Relaxed structures from a DFT study of gaseous Cu(nacnac)(PH3); name: (N,N'-dimethyl-2,4-pentanediiminato)(phosphine)copper

They can include metastable forms and fragments. An ion may have rearranged or come apart. Learned potentials proposed many of the starting structures.

The neutral form of Cu(nacnac)(PH3) (7 C, 1 Cu, 16 H, 2 N and 1 P atoms, singlet), relaxed in ωB97X-D3(BJ):
27
pbc="F F F"
Cu -1.091 0.351 -0.86
C 3.11 0.75 -0.215
C 1.641 0.386 -0.094
N 0.79 0.825 -1.006
C 1.3 1.648 -2.094
C 1.291 -0.415 1.018
C 0.031 -0.916 1.419
C 0.02 -1.75 2.688
N -1.104 -0.708 0.773
C -2.327 -1.286 1.31
H 3.247 1.843 -0.195
H 3.697 0.314 0.603
H 3.526 0.392 -1.17
H 0.466 1.938 -2.748
H 1.779 2.578 -1.738
H 2.039 1.115 -2.72
H 2.123 -0.685 1.67
H -0.369 -2.761 2.49
H -0.635 -1.297 3.449
H 1.027 -1.844 3.111
H -3.172 -1.006 0.665
H -2.558 -0.927 2.329
H -2.295 -2.391 1.35
P -2.733 0.849 -2.168
H -2.876 0.117 -3.368
H -4.081 0.746 -1.754
H -2.843 2.135 -2.745

The cation of Cu(nacnac)(PH3) (7 C, 1 Cu, 16 H, 2 N and 1 P atoms, charge +1, doublet), relaxed in ωB97X-D3(BJ):
27
pbc="F F F"
Cu -0.738 0.104 -1.295
C 2.613 -1.752 0.773
C 1.391 -0.938 0.419
N 0.846 -1.007 -0.761
C 1.44 -1.905 -1.747
C 0.861 -0.085 1.458
C -0.287 0.791 1.511
C -0.539 1.493 2.824
N -1.071 0.964 0.485
C -2.217 1.856 0.634
H 3.443 -1.526 0.086
H 2.951 -1.556 1.798
H 2.399 -2.829 0.681
H 0.848 -1.879 -2.669
H 2.473 -1.602 -1.982
H 1.468 -2.942 -1.375
H 1.429 -0.121 2.39
H -1.52 1.205 3.235
H -0.554 2.585 2.684
H 0.229 1.252 3.569
H -2.798 1.864 -0.296
H -1.887 2.886 0.851
H -2.873 1.531 1.457
P -1.75 0.336 -3.234
H -1.631 -0.671 -4.211
H -3.148 0.501 -3.265
H -1.379 1.446 -4.017
